Relaxed structures from a DFT study of these cases:
- Cr on Cu's site in CuAl2 (I4/mcm)
- Cr on Al's site in CuAl2 (I4/mcm)

They can include metastable forms and reference structures, such as a clean host or a free molecule. Learned potentials proposed many of the starting structures, and made any amorphous part.

A periodic cell (Al128CrCu63, net moment 2.8 μB), relaxed in r2SCAN:
192
Lattice="-12.0028 0 -9.6007 0 12.0028 -9.6007 12.0028 0 -9.6007" pbc="T T T"
Al 0.962 9.955 -26.381
Al -2.048 11.041 -26.381
Al 0.958 8.05 -24.006
Al -0.958 9.955 -23.986
Al -3.952 11.045 -24.006
Al 2.048 11.045 -23.986
Cu 0 6.013 -22.805
Cu -3.002 9.001 -22.8
Cu 3.002 9 -22.8
Al 2.046 6.959 -21.604
Al -0.957 8.054 -21.606
Al -5.044 9.956 -21.604
Al 0.959 9.962 -21.597
Al -2.04 11.043 -21.597
Al 3.949 11.046 -21.606
Cu 0 6.016 -20.402
Cu -3.003 9 -20.402
Cu 3.003 9 -20.402
Al 0.973 2.064 -19.202
Al -0.967 3.978 -19.192
Al 2.038 5.042 -19.198
Al -3.964 5.054 -19.197
Al -2.046 6.959 -19.199
Al 3.957 6.957 -19.201
Al -5.046 8.046 -19.201
Al 6.948 8.039 -19.197
Al 0.957 8.054 -19.197
Al -6.961 9.965 -19.198
Al -0.959 9.962 -19.206
Al 5.044 9.956 -19.199
Al -9.938 11.03 -19.202
Al -3.949 11.046 -19.197
Al 2.04 11.043 -19.206
Al 8.025 11.036 -19.192
Cu 0 0 -17.97
Cu -2.998 3.006 -18.001
Cu 3.006 2.998 -18.001
Cu -6.001 6.001 -17.999
Cu 0 6.013 -17.998
Cu 6.001 6.001 -17.999
Cu -9.005 8.996 -18.001
Cu -3.002 9 -18.003
Cu 3.002 9.001 -18.003
Cu 8.996 9.005 -18.001
Al 2.048 0.962 -16.78
Al -0.962 2.048 -16.78
Al 5.054 2.05 -16.796
Al 0.954 3.95 -16.81
Al -5.043 3.957 -16.801
Al 3.957 5.043 -16.801
Al -2.05 5.054 -16.796
Al -9.952 6.949 -16.796
Al -3.959 6.96 -16.801
Al 2.047 6.957 -16.799
Al 8.045 6.959 -16.801
Al -6.959 8.045 -16.801
Al 5.043 8.044 -16.801
Al -0.958 8.05 -16.797
Al -5.046 9.956 -16.799
Al 0.958 9.955 -16.817
Al 6.949 9.952 -16.796
Al -8.053 11.049 -16.81
Al -2.048 11.045 -16.817
Al 3.952 11.045 -16.797
Cu 0 0 -15.587
Cu -3.006 3.001 -15.597
Cu 3.001 3.006 -15.597
Cu -6.001 6.001 -15.601
Cu 0.002 6.001 -15.601
Cu 6.001 6.001 -15.601
Cu -8.997 9.001 -15.597
Cu -3.006 9.001 -15.605
Cu 3.001 8.997 -15.605
Cu 9.001 8.997 -15.597
Cu -6.001 12.001 -15.601
Al -2.048 0.958 -14.385
Al 3.952 0.958 -14.406
Al -5.046 2.047 -14.403
Al 0.958 2.048 -14.385
Al 6.949 2.05 -14.407
Al -6.959 3.957 -14.402
Al -0.958 3.952 -14.406
Al 5.043 3.959 -14.402
Al -3.959 5.043 -14.402
Al 2.047 5.046 -14.403
Al 8.045 5.043 -14.402
Al -9.952 5.054 -14.407
Al -2.05 6.949 -14.407
Al -8.044 6.96 -14.402
Al 3.957 6.959 -14.402
Al 9.956 6.957 -14.403
Al -5.043 8.045 -14.402
Al 6.96 8.044 -14.402
Al 0.954 8.053 -14.392
Al -6.957 9.956 -14.403
Al -0.962 9.955 -14.422
Al 5.054 9.952 -14.407
Al -3.95 11.049 -14.392
Al 2.048 11.041 -14.422
Cu -5.99 0 -13.204
Cu 0 0 -13.201
Cu 5.99 0 -13.204
Cu -9.005 3.006 -13.202
Cu -3.002 3.002 -13.199
Cu 3.002 3.002 -13.199
Cu 8.996 2.998 -13.202
Cu -6.001 6.001 -13.203
Cu 0 5.99 -13.204
Cu 6.001 6.001 -13.203
Cu -2.998 8.996 -13.202
Cu 3.006 9.005 -13.202
Al -9.938 0.973 -12.001
Al -3.949 0.957 -12.005
Al 2.04 0.959 -11.996
Al 8.025 0.967 -12.01
Al -6.961 2.038 -12.004
Al -0.959 2.04 -11.996
Al 5.044 2.046 -12.003
Al 11.03 2.064 -12.001
Al 0.957 3.949 -12.005
Al -11.036 3.978 -12.01
Al -5.046 3.957 -12.001
Al 6.948 3.964 -12.006
Al -2.046 5.044 -12.003
Al 3.957 5.046 -12.001
Al 9.965 5.042 -12.004
Al -8.039 5.054 -12.006
Al -3.964 6.948 -12.006
Al 2.038 6.961 -12.004
Al 8.046 6.957 -12.001
Al -6.957 8.046 -12.001
Al -0.967 8.025 -12.01
Al 5.054 8.039 -12.006
Al 0.973 9.938 -12.001
Al -5.042 9.965 -12.004
Al -2.064 11.03 -12.001
Al 3.978 11.036 -12.01
Cu -5.987 0 -10.801
Cu 0 0 -10.801
Cu 5.987 0 -10.801
Cu -8.973 3.03 -10.801
Cu -3.003 3.003 -10.801
Cu 3.003 3.003 -10.801
Cu 8.973 3.03 -10.801
Cu -6.001 6.001 -10.801
Cu 0 5.987 -10.801
Cu 6.001 6.001 -10.801
Cu -3.03 8.973 -10.801
Cu 3.03 8.973 -10.801
Al -8.025 0.967 -9.591
Al -2.04 0.959 -9.605
Al 3.949 0.957 -9.597
Al 9.938 0.973 -9.601
Al -5.044 2.046 -9.598
Al 0.959 2.04 -9.605
Al 6.961 2.038 -9.597
Al -0.957 3.949 -9.597
Al -6.948 3.964 -9.596
Al 5.046 3.957 -9.6
Al -3.957 5.046 -9.6
Al 2.046 5.044 -9.598
Al 3.964 6.948 -9.596
Al -2.038 6.961 -9.597
Al 0.967 8.025 -9.591
Al -0.973 9.938 -9.601
Cu -5.99 0 -8.397
Cu 0 0 -8.401
Cu 5.99 0 -8.397
Cu -3.002 3.002 -8.403
Cu 3.002 3.002 -8.403
Cu 0 5.99 -8.397
Al -3.952 0.958 -7.196
Al 2.048 0.958 -7.216
Al 8.053 0.954 -7.209
Al -0.958 2.048 -7.216
Al 5.046 2.047 -7.198
Al -5.043 3.959 -7.2
Al 0.958 3.952 -7.196
Al -2.047 5.046 -7.198
Al 3.959 5.043 -7.2
Al -0.954 8.053 -7.209
Cu 0 0 -6.015
Cu 6.001 0.002 -6
Cu -3.001 3.006 -6.004
Cu 3.006 3.001 -6.004
Cu -0.002 6.001 -6
Al -2.048 0.962 -4.822
Al 3.95 0.954 -4.791
Al 0.962 2.048 -4.822
Al -0.954 3.95 -4.791
Cu 0 0 -3.632
Cr 0 0 -1.2

A periodic cell (Al127CrCu64, net moment 3.6 μB), relaxed in r2SCAN:
192
Lattice="-12.0028 0 -9.6007 0 12.0028 -9.6007 12.0028 0 -9.6007" pbc="T T T"
Al 0.96 8.053 -24.008
Al -0.949 9.962 -24.008
Al -3.96 11.042 -24.004
Al 2.047 11.049 -24
Cu 0.003 6.013 -22.806
Cu -2.989 9.005 -22.806
Cu 3.001 9.003 -22.801
Cu -6.017 11.99 -22.801
Al 0.953 3.968 -21.602
Al -2.039 5.05 -21.602
Al -3.952 6.963 -21.602
Al 2.046 6.959 -21.602
Al -0.95 8.052 -21.602
Al -5.034 9.956 -21.602
Al 0.957 9.959 -21.602
Al 6.949 9.958 -21.602
Al -2.043 11.048 -21.602
Al 3.959 11.048 -21.602
Cu 0.003 6.013 -20.398
Cu -2.989 9.005 -20.398
Cu 3.001 9.003 -20.402
Cu -6.017 11.99 -20.403
Al -10 11.005 -19.266
Al 0.944 2.054 -19.195
Al -0.96 3.973 -19.197
Al -3.953 5.049 -19.198
Al 2.04 5.042 -19.199
Al -2.04 6.962 -19.193
Al 3.956 6.956 -19.201
Al -5.029 8.042 -19.197
Al 6.95 8.041 -19.197
Al 0.96 8.053 -19.195
Al -6.948 9.947 -19.195
Al -0.949 9.962 -19.195
Al 5.046 9.961 -19.203
Al -3.96 11.042 -19.199
Al 2.047 11.049 -19.203
Al 8.047 11.048 -19.206
Cu 0 0.012 -17.996
Cu -3.002 3.004 -18
Cu 2.997 2.998 -18.002
Cu -5.998 6 -18
Cu 0.003 6.013 -17.991
Cu 5.998 5.997 -18.002
Cu -8.99 9.002 -17.996
Cu -2.989 9.005 -17.991
Cu 3.008 9.003 -18.004
Cu 9.019 9.008 -18.014
Cu -6.004 11.999 -18.002
Al 2.045 0.954 -16.805
Al -0.956 2.053 -16.794
Al -5.046 3.956 -16.8
Al 0.956 3.966 -16.796
Al -2.042 5.048 -16.796
Al 3.955 5.045 -16.801
Al -3.954 6.96 -16.796
Al 2.049 6.965 -16.793
Al 8.049 6.96 -16.807
Al -6.949 8.046 -16.794
Al 5.054 8.046 -16.809
Al -0.939 8.063 -16.785
Al -11.024 9.981 -16.803
Al -5.036 9.958 -16.796
Al 0.979 9.981 -16.8
Al 6.966 9.958 -16.806
Al -8.048 11.047 -16.805
Al 3.955 11.047 -16.798
Al -2.037 11.051 -16.793
Al 9.966 11.051 -16.81
Cu 0.001 0.007 -15.598
Cu -3.005 2.997 -15.601
Cu 3 3 -15.603
Cu -6.005 5.997 -15.601
Cu 0.006 6.019 -15.589
Cu 6.004 6 -15.603
Cu -8.995 9.003 -15.598
Cu -2.983 9.008 -15.589
Cu 3.013 9.002 -15.606
Cu 9.014 9.005 -15.612
Cu 5.999 11.999 -15.6
Al -2.046 0.955 -14.401
Al 3.958 0.957 -14.403
Al -5.054 2.039 -14.399
Al 0.959 2.045 -14.4
Al 6.958 2.044 -14.404
Al -6.963 3.948 -14.399
Al -0.961 3.949 -14.405
Al 5.045 3.957 -14.404
Al -9.962 5.042 -14.403
Al -3.968 5.034 -14.4
Al 2.046 5.046 -14.396
Al 8.05 5.049 -14.404
Al -2.066 6.936 -14.41
Al -8.047 6.956 -14.401
Al 3.97 6.95 -14.405
Al 9.963 6.962 -14.409
Al -5.053 8.041 -14.405
Al 6.974 8.042 -14.406
Al 0.97 8.067 -14.373
Al 5.055 9.947 -14.408
Al -6.957 9.961 -14.4
Al -0.935 9.972 -14.373
Al -3.956 11.048 -14.396
Al 2.003 11.005 -14.337
Cu 0.001 0 -13.2
Cu 6.004 0.002 -13.201
Cu -9.015 2.985 -13.2
Cu -3.008 2.992 -13.2
Cu 3.003 3.004 -13.201
Cu 8.994 3.011 -13.203
Cu -6.01 5.994 -13.2
Cu -0.006 5.98 -13.202
Cu 6.012 5.993 -13.203
Cu -3.022 8.996 -13.202
Cu 3.047 8.967 -13.206
Al -3.97 0.948 -12.001
Al 2.046 0.958 -12.001
Al 8.053 0.956 -12.001
Al -6.974 2.028 -12.001
Al -0.96 2.04 -12.001
Al 5.047 2.047 -12.001
Al 11.034 2.073 -12.001
Al -5.059 3.943 -12.001
Al 0.956 3.948 -12.001
Al 6.958 3.957 -12.001
Al -8.054 5.032 -12.001
Al -2.053 5.037 -12.001
Al 3.956 5.052 -12.001
Al -3.965 6.949 -12.001
Al 2.033 6.977 -12.001
Al -6.962 8.042 -12.001
Al -1.042 7.96 -12.001
Al 5.074 8.033 -12.001
Cr 0.845 9.847 -12.001
Al -2.025 11.035 -12.001
Al 3.927 11.012 -12.001
Cu 0.001 0 -10.802
Cu 6.004 0.002 -10.801
Cu -9.015 2.985 -10.802
Cu -3.008 2.992 -10.802
Cu 3.003 3.004 -10.801
Cu 8.994 3.011 -10.799
Cu -6.01 5.994 -10.802
Cu -0.006 5.98 -10.799
Cu 6.012 5.993 -10.799
Cu -3.022 8.996 -10.799
Cu 3.047 8.967 -10.795
Al -8.075 0.927 -9.599
Al -2.046 0.955 -9.601
Al 3.958 0.957 -9.599
Al 9.951 0.969 -9.597
Al -5.054 2.039 -9.603
Al 0.959 2.045 -9.602
Al 6.958 2.044 -9.598
Al -6.963 3.948 -9.603
Al -0.961 3.949 -9.596
Al 5.045 3.957 -9.598
Al -3.968 5.034 -9.601
Al 2.046 5.046 -9.606
Al -2.066 6.936 -9.592
Al 3.97 6.95 -9.597
Al 0.97 8.067 -9.629
Al -0.935 9.972 -9.629
Cu 0.001 0.007 -8.403
Cu 6 -0.001 -8.399
Cu -3.005 2.997 -8.401
Cu 3 3 -8.399
Cu 0.006 6.019 -8.413
Al -3.957 0.954 -7.2
Al 2.045 0.954 -7.197
Al 8.046 0.954 -7.201
Al -6.961 2.041 -7.208
Al 5.042 2.041 -7.193
Al -0.956 2.053 -7.208
Al -5.046 3.956 -7.202
Al 0.956 3.966 -7.206
Al -2.042 5.048 -7.206
Al 3.955 5.045 -7.201
Al 2.049 6.965 -7.209
Al -0.939 8.063 -7.217
Cu -6.002 -0.001 -6.002
Cu 0 0.012 -6.005
Cu -3.002 3.004 -6.002
Cu 2.997 2.998 -6
Cu 0.003 6.013 -6.011
Al 3.928 0.927 -4.802
Al -2.052 0.969 -4.805
Al 0.944 2.054 -4.807
Al -0.96 3.973 -4.805
Cu -0.035 0.047 -3.606
Al 2.01 0.926 -2.4
Cu -0.035 0.047 -1.195
